Relaxed structures from a DFT study of PhSH adsorbed on Mo(110), with half a layer of O in threefold hollows (2×1)

They can include metastable forms and reference structures, such as a clean host or a free molecule. Learned potentials proposed many of the starting structures, and made any amorphous part.

A slab (C6H6Mo64O8S), relaxed in r2SCAN+rVV10 with the first 32 atoms held:
85
Lattice="10.8912 0 0 -3.6304 10.2683 0 0 0 29" pbc="T T F"
Mo 0.908 1.284 5
Mo 3.63 1.284 5
Mo 6.353 1.284 5
Mo 9.076 1.284 5
Mo 0 3.851 5
Mo 2.723 3.851 5
Mo 5.446 3.851 5
Mo 8.168 3.851 5
Mo -0.908 6.418 5
Mo 1.815 6.418 5
Mo 4.538 6.418 5
Mo 7.261 6.418 5
Mo -1.815 8.985 5
Mo 0.908 8.985 5
Mo 3.63 8.985 5
Mo 6.353 8.985 5
Mo 0 0 7.223
Mo 2.723 0 7.223
Mo 5.446 0 7.223
Mo 8.168 0 7.223
Mo -0.908 2.567 7.223
Mo 1.815 2.567 7.223
Mo 4.538 2.567 7.223
Mo 7.261 2.567 7.223
Mo -1.815 5.134 7.223
Mo 0.908 5.134 7.223
Mo 3.63 5.134 7.223
Mo 6.353 5.134 7.223
Mo -2.723 7.701 7.223
Mo 0 7.701 7.223
Mo 2.723 7.701 7.223
Mo 5.446 7.701 7.223
Mo 3.61 1.302 9.426
Mo 9.058 1.297 9.429
Mo 2.701 3.865 9.427
Mo 8.157 3.867 9.441
Mo 1.797 6.434 9.424
Mo 7.258 6.423 9.444
Mo 0.891 9.009 9.421
Mo 6.334 9.002 9.426
Mo 0.897 1.292 9.486
Mo 6.35 1.292 9.48
Mo -0.019 3.872 9.495
Mo 5.44 3.856 9.481
Mo -0.909 6.431 9.487
Mo 4.537 6.425 9.478
Mo -1.823 8.995 9.478
Mo 3.623 8.993 9.482
Mo 5.335 0.08 11.626
Mo 10.778 0.081 11.635
Mo 4.415 2.646 11.626
Mo 9.866 2.648 11.637
Mo 3.499 5.213 11.622
Mo 2.616 7.785 11.624
Mo 8.056 7.791 11.619
Mo 1.823 2.539 11.697
Mo 7.263 2.524 11.69
Mo 0.919 5.105 11.692
Mo 6.342 5.104 11.668
Mo 0.02 7.667 11.674
Mo 5.454 7.67 11.68
Mo -0.89 10.249 11.686
Mo 4.558 10.234 11.697
Mo 8.944 5.169 11.754
O 1.3 0.909 12.817
O 6.748 0.9 12.816
O 0.396 3.477 12.828
O 5.834 3.458 12.819
O 4.929 6.028 12.81
O -1.396 8.627 12.786
O 4.038 8.608 12.821
O -0.413 6.088 12.856
S 8.18 5.114 14.275
H 6.867 4.815 14.374
H 6.026 7.114 14.478
C 6.954 7.548 14.831
C 8.116 6.777 14.912
H 6.086 9.469 15.203
C 6.989 8.871 15.264
C -1.6 7.306 15.436
H -0.706 6.697 15.484
C -2.725 9.417 15.759
C -1.583 8.63 15.854
H 0.934 0.186 16.065
H -0.664 9.05 16.244

A slab (C6H6Mo64O8S), relaxed in r2SCAN+rVV10 with the first 32 atoms held:
85
Lattice="10.8912 0 0 -3.6304 10.2683 0 0 0 29" pbc="T T F"
Mo 0.908 1.284 5
Mo 3.63 1.284 5
Mo 6.353 1.284 5
Mo 9.076 1.284 5
Mo 0 3.851 5
Mo 2.723 3.851 5
Mo 5.446 3.851 5
Mo 8.168 3.851 5
Mo -0.908 6.418 5
Mo 1.815 6.418 5
Mo 4.538 6.418 5
Mo 7.261 6.418 5
Mo -1.815 8.985 5
Mo 0.908 8.985 5
Mo 3.63 8.985 5
Mo 6.353 8.985 5
Mo 0 0 7.223
Mo 2.723 0 7.223
Mo 5.446 0 7.223
Mo 8.168 0 7.223
Mo -0.908 2.567 7.223
Mo 1.815 2.567 7.223
Mo 4.538 2.567 7.223
Mo 7.261 2.567 7.223
Mo -1.815 5.134 7.223
Mo 0.908 5.134 7.223
Mo 3.63 5.134 7.223
Mo 6.353 5.134 7.223
Mo -2.723 7.701 7.223
Mo 0 7.701 7.223
Mo 2.723 7.701 7.223
Mo 5.446 7.701 7.223
Mo 3.612 1.299 9.427
Mo 9.06 1.308 9.422
Mo 2.705 3.863 9.429
Mo 8.148 3.868 9.427
Mo 1.804 6.433 9.441
Mo 7.24 6.431 9.427
Mo 0.906 8.989 9.444
Mo 6.335 9.001 9.424
Mo 0.9 1.291 9.482
Mo 6.345 1.293 9.479
Mo -0.004 3.858 9.48
Mo 5.435 3.858 9.487
Mo -0.913 6.423 9.481
Mo 4.519 6.438 9.494
Mo -1.816 8.992 9.479
Mo 3.63 8.998 9.486
Mo 5.333 0.085 11.622
Mo 10.784 0.082 11.624
Mo 4.426 2.644 11.636
Mo 9.873 2.645 11.626
Mo 3.513 5.213 11.635
Mo 8.953 5.211 11.627
Mo 8.037 7.779 11.623
Mo 1.835 2.53 11.698
Mo 7.278 2.545 11.688
Mo 0.909 5.088 11.687
Mo 6.361 5.103 11.698
Mo -0.011 7.668 11.668
Mo 5.457 7.67 11.69
Mo -0.899 10.235 11.682
Mo 4.558 10.233 11.674
Mo 2.591 7.73 11.753
O 1.314 0.904 12.822
O 6.772 0.922 12.788
O 0.395 3.465 12.816
O 5.837 3.474 12.818
O -0.518 6.024 12.819
O 4.935 6.042 12.827
O -1.423 8.594 12.811
O 4.126 8.653 12.852
S 1.872 7.61 14.279
H 0.56 7.308 14.38
H -0.28 9.604 14.508
C 1.811 9.264 14.934
C 0.649 10.035 14.863
H 3.413 1.685 15.25
C 4.316 1.087 15.304
H 3.882 9.18 15.498
C 2.988 9.789 15.456
C 5.495 1.629 15.796
C 6.638 0.842 15.882
H 5.525 2.665 16.11
H 7.558 1.26 16.271

A slab (C6H6Mo64O8S), relaxed in r2SCAN+rVV10 with the first 32 atoms held:
85
Lattice="10.8912 0 0 -3.6304 10.2683 0 0 0 29" pbc="T T F"
Mo 0.908 1.284 5
Mo 3.63 1.284 5
Mo 6.353 1.284 5
Mo 9.076 1.284 5
Mo 0 3.851 5
Mo 2.723 3.851 5
Mo 5.446 3.851 5
Mo 8.168 3.851 5
Mo -0.908 6.418 5
Mo 1.815 6.418 5
Mo 4.538 6.418 5
Mo 7.261 6.418 5
Mo -1.815 8.985 5
Mo 0.908 8.985 5
Mo 3.63 8.985 5
Mo 6.353 8.985 5
Mo 0 0 7.223
Mo 2.723 0 7.223
Mo 5.446 0 7.223
Mo 8.168 0 7.223
Mo -0.908 2.567 7.223
Mo 1.815 2.567 7.223
Mo 4.538 2.567 7.223
Mo 7.261 2.567 7.223
Mo -1.815 5.134 7.223
Mo 0.908 5.134 7.223
Mo 3.63 5.134 7.223
Mo 6.353 5.134 7.223
Mo -2.723 7.701 7.223
Mo 0 7.701 7.223
Mo 2.723 7.701 7.223
Mo 5.446 7.701 7.223
Mo 3.622 1.301 9.441
Mo 9.057 1.296 9.426
Mo 2.717 3.859 9.438
Mo 8.151 3.867 9.424
Mo 1.795 6.433 9.425
Mo 7.244 6.441 9.426
Mo 0.891 8.998 9.431
Mo 6.333 9 9.429
Mo 0.903 1.289 9.479
Mo 6.331 1.304 9.498
Mo -0.005 3.859 9.478
Mo 5.447 3.863 9.485
Mo -0.913 6.425 9.483
Mo 4.531 6.43 9.48
Mo -1.818 8.992 9.48
Mo 3.62 8.994 9.487
Mo 5.325 0.075 11.648
Mo 10.767 0.072 11.629
Mo 9.86 2.653 11.624
Mo 3.524 5.228 11.61
Mo 8.976 5.213 11.625
Mo 2.611 7.78 11.637
Mo 8.052 7.778 11.629
Mo 1.799 2.53 11.658
Mo 7.279 2.54 11.683
Mo 4.407 2.63 11.742
Mo 0.926 5.101 11.695
Mo 6.372 5.105 11.682
Mo 0.018 7.665 11.691
Mo 5.46 7.67 11.7
Mo -0.909 10.228 11.676
Mo 4.554 10.232 11.693
O 1.298 0.894 12.818
O 6.768 0.912 12.806
O 0.41 3.469 12.818
O -0.506 6.042 12.818
O 4.941 6.04 12.812
O -1.418 8.599 12.813
O 4.019 8.61 12.822
O 5.957 3.511 12.854
S 3.614 2.864 14.27
H 2.372 2.342 14.385
H 2.965 0.011 14.512
C 3.974 0.181 14.872
C 4.493 1.474 14.96
H 0.719 8.373 15.219
C 1.123 9.377 15.29
C 5.761 1.704 15.48
H 6.156 2.711 15.523
C 2.403 9.594 15.79
C 6.525 0.62 15.896
H 3.015 8.753 16.09
H 7.521 0.793 16.285

A slab (C6H6Mo64O8S), relaxed in r2SCAN+rVV10 with the first 32 atoms held:
85
Lattice="10.8912 0 0 -3.6304 10.2683 0 0 0 29" pbc="T T F"
Mo 0.908 1.284 5
Mo 3.63 1.284 5
Mo 6.353 1.284 5
Mo 9.076 1.284 5
Mo 0 3.851 5
Mo 2.723 3.851 5
Mo 5.446 3.851 5
Mo 8.168 3.851 5
Mo -0.908 6.418 5
Mo 1.815 6.418 5
Mo 4.538 6.418 5
Mo 7.261 6.418 5
Mo -1.815 8.985 5
Mo 0.908 8.985 5
Mo 3.63 8.985 5
Mo 6.353 8.985 5
Mo 0 0 7.223
Mo 2.723 0 7.223
Mo 5.446 0 7.223
Mo 8.168 0 7.223
Mo -0.908 2.567 7.223
Mo 1.815 2.567 7.223
Mo 4.538 2.567 7.223
Mo 7.261 2.567 7.223
Mo -1.815 5.134 7.223
Mo 0.908 5.134 7.223
Mo 3.63 5.134 7.223
Mo 6.353 5.134 7.223
Mo -2.723 7.701 7.223
Mo 0 7.701 7.223
Mo 2.723 7.701 7.223
Mo 5.446 7.701 7.223
Mo 3.61 1.299 9.425
Mo 9.059 1.307 9.425
Mo 2.706 3.864 9.431
Mo 8.148 3.865 9.429
Mo 1.807 6.435 9.441
Mo 7.242 6.431 9.426
Mo 0.902 8.993 9.438
Mo 6.335 9.001 9.424
Mo 0.902 1.291 9.483
Mo 6.347 1.296 9.48
Mo -0.003 3.858 9.48
Mo 5.436 3.859 9.487
Mo -0.912 6.423 9.479
Mo 4.516 6.438 9.498
Mo -1.82 8.993 9.478
Mo 3.631 8.997 9.485
Mo 5.339 0.093 11.61
Mo 10.791 0.079 11.625
Mo 4.426 2.646 11.637
Mo 9.867 2.643 11.629
Mo 3.51 5.209 11.648
Mo 8.952 5.206 11.628
Mo 8.045 7.787 11.624
Mo 1.833 2.531 11.692
Mo 7.275 2.535 11.7
Mo 0.906 5.094 11.677
Mo 6.369 5.097 11.693
Mo -0.016 7.664 11.659
Mo 5.464 7.674 11.683
Mo 2.592 7.764 11.743
Mo -0.889 10.235 11.694
Mo 4.556 10.239 11.682
O 1.309 0.908 12.818
O 6.756 0.906 12.812
O 0.397 3.465 12.813
O 5.834 3.476 12.822
O -0.517 6.028 12.817
O 4.952 6.046 12.806
O -1.406 8.603 12.818
O 4.142 8.645 12.854
S 1.799 7.997 14.271
H 0.555 7.483 14.386
H 1.13 5.149 14.518
C 2.14 5.312 14.876
C 2.67 6.601 14.961
H 2.502 3.233 15.223
C 2.913 4.234 15.293
C 3.941 6.822 15.477
H 4.344 7.826 15.518
C 4.196 4.442 15.789
C 4.698 5.733 15.893
H 4.803 3.597 16.088
H 5.696 5.898 16.279

A slab (C6H6Mo64O8S), relaxed in rev-vdW-DF2 with the first 32 atoms held:
85
Lattice="10.9054 0 0 -3.6351 10.2817 0 0 0 29.0377" pbc="T T F"
Mo 0.909 1.286 5.007
Mo 3.635 1.286 5.007
Mo 6.361 1.286 5.007
Mo 9.088 1.286 5.007
Mo 0 3.856 5.007
Mo 2.727 3.856 5.007
Mo 5.453 3.856 5.007
Mo 8.179 3.856 5.007
Mo -0.909 6.426 5.007
Mo 1.817 6.426 5.007
Mo 4.544 6.426 5.007
Mo 7.27 6.426 5.007
Mo -1.817 8.997 5.007
Mo 0.909 8.997 5.007
Mo 3.635 8.997 5.007
Mo 6.361 8.997 5.007
Mo 0 0 7.232
Mo 2.727 0 7.232
Mo 5.453 0 7.232
Mo 8.179 0 7.232
Mo -0.909 2.57 7.232
Mo 1.817 2.57 7.232
Mo 4.544 2.57 7.232
Mo 7.27 2.57 7.232
Mo -1.817 5.141 7.232
Mo 0.909 5.141 7.232
Mo 3.635 5.141 7.232
Mo 6.361 5.141 7.232
Mo -2.727 7.711 7.232
Mo 0 7.711 7.232
Mo 2.727 7.711 7.232
Mo 5.453 7.711 7.232
Mo 3.613 1.303 9.438
Mo 9.069 1.298 9.441
Mo 2.704 3.869 9.437
Mo 1.799 6.443 9.435
Mo 0.891 9.022 9.432
Mo 6.342 9.013 9.438
Mo 0.896 1.294 9.499
Mo 6.357 1.294 9.492
Mo -0.019 3.876 9.505
Mo 5.446 3.861 9.492
Mo 8.167 3.873 9.452
Mo -0.911 6.439 9.496
Mo 4.541 6.433 9.491
Mo 7.268 6.432 9.454
Mo -1.827 9.007 9.491
Mo 3.627 9.004 9.495
Mo 5.339 0.085 11.643
Mo 4.418 2.655 11.644
Mo 3.501 5.225 11.64
Mo 2.617 7.802 11.639
Mo 8.065 7.8 11.64
Mo 10.789 0.085 11.651
Mo 1.819 2.547 11.708
Mo 7.264 2.533 11.699
Mo 9.876 2.657 11.651
Mo 0.913 5.116 11.699
Mo 6.34 5.113 11.675
Mo 0.012 7.684 11.682
Mo 5.455 7.684 11.693
Mo -0.9 10.266 11.699
Mo 4.556 10.253 11.709
Mo 8.949 5.178 11.77
O 1.305 0.912 12.841
O 6.76 0.904 12.841
O 5.847 3.47 12.845
O 4.94 6.042 12.835
O -1.397 8.638 12.814
O 4.046 8.621 12.844
O 0.403 3.484 12.851
O -0.405 6.102 12.873
S 8.29 5.017 14.315
H 6.968 4.706 14.418
H 6.104 6.997 14.571
C 7.036 7.437 14.929
C 8.211 6.676 14.984
H 6.143 9.35 15.344
C 7.06 8.758 15.385
H -0.605 6.61 15.535
C -1.514 7.213 15.503
C -1.506 8.535 15.943
C -2.664 9.312 15.876
H 0.99 0.07 16.204
H -0.581 8.965 16.33

A slab (C6H6Mo64O8S), relaxed in vdW-DF2 with the first 32 atoms held:
85
Lattice="11.1831 0 0 -3.7277 10.5435 0 0 0 29.7772" pbc="T T F"
Mo 0.932 1.318 5.134
Mo 3.727 1.318 5.134
Mo 6.523 1.318 5.134
Mo 9.319 1.318 5.134
Mo 0 3.954 5.134
Mo 2.796 3.954 5.134
Mo 5.592 3.954 5.134
Mo 8.387 3.954 5.134
Mo -0.932 6.59 5.134
Mo 1.864 6.59 5.134
Mo 4.66 6.59 5.134
Mo 7.456 6.59 5.134
Mo -1.864 9.226 5.134
Mo 0.932 9.226 5.134
Mo 3.727 9.226 5.134
Mo 6.523 9.226 5.134
Mo 0 0 7.417
Mo 2.796 0 7.417
Mo 5.592 0 7.417
Mo 8.387 0 7.417
Mo -0.932 2.636 7.417
Mo 1.864 2.636 7.417
Mo 4.66 2.636 7.417
Mo 7.456 2.636 7.417
Mo -1.864 5.272 7.417
Mo 0.932 5.272 7.417
Mo 3.727 5.272 7.417
Mo 6.523 5.272 7.417
Mo -2.796 7.907 7.417
Mo 0 7.907 7.417
Mo 2.796 7.907 7.417
Mo 5.592 7.907 7.417
Mo 0.924 1.326 9.744
Mo 3.706 1.338 9.682
Mo 6.523 1.327 9.737
Mo 9.3 1.332 9.682
Mo -0.016 3.975 9.748
Mo 2.772 3.969 9.68
Mo 5.588 3.959 9.736
Mo 8.375 3.975 9.693
Mo -0.931 6.599 9.745
Mo 1.845 6.609 9.677
Mo 4.659 6.598 9.733
Mo 7.454 6.596 9.692
Mo -1.869 9.238 9.732
Mo 3.723 9.234 9.739
Mo 6.501 9.244 9.677
Mo 0.913 9.253 9.672
Mo 5.458 0.082 11.942
Mo 4.515 2.723 11.946
Mo 10.108 2.724 11.944
Mo 3.576 5.352 11.94
Mo 2.668 8 11.936
Mo 8.254 7.999 11.923
Mo 11.05 0.079 11.952
Mo 1.883 2.596 12.014
Mo 7.466 2.582 12.001
Mo 0.955 5.235 12.003
Mo 6.52 5.225 11.974
Mo 0.032 7.868 11.988
Mo 5.616 7.867 11.997
Mo -0.903 10.512 12.007
Mo 4.692 10.5 12.014
Mo 9.154 5.299 12.078
O 1.329 0.92 13.142
O 6.926 0.914 13.139
O 0.411 3.56 13.145
O 6 3.551 13.144
O 5.068 6.184 13.128
O -1.446 8.838 13.112
O 4.146 8.827 13.142
O -0.426 6.25 13.166
S 8.605 5.074 14.854
H 7.324 4.655 14.968
H 6.226 6.833 15.182
C 8.369 6.75 15.505
C 7.107 7.367 15.512
H -0.706 6.96 15.922
C -1.676 7.44 15.942
H 6.024 9.169 15.949
C 6.997 8.693 15.95
C -1.802 8.766 16.367
C -3.05 9.397 16.367
H -0.92 9.307 16.686
H -3.137 10.429 16.682
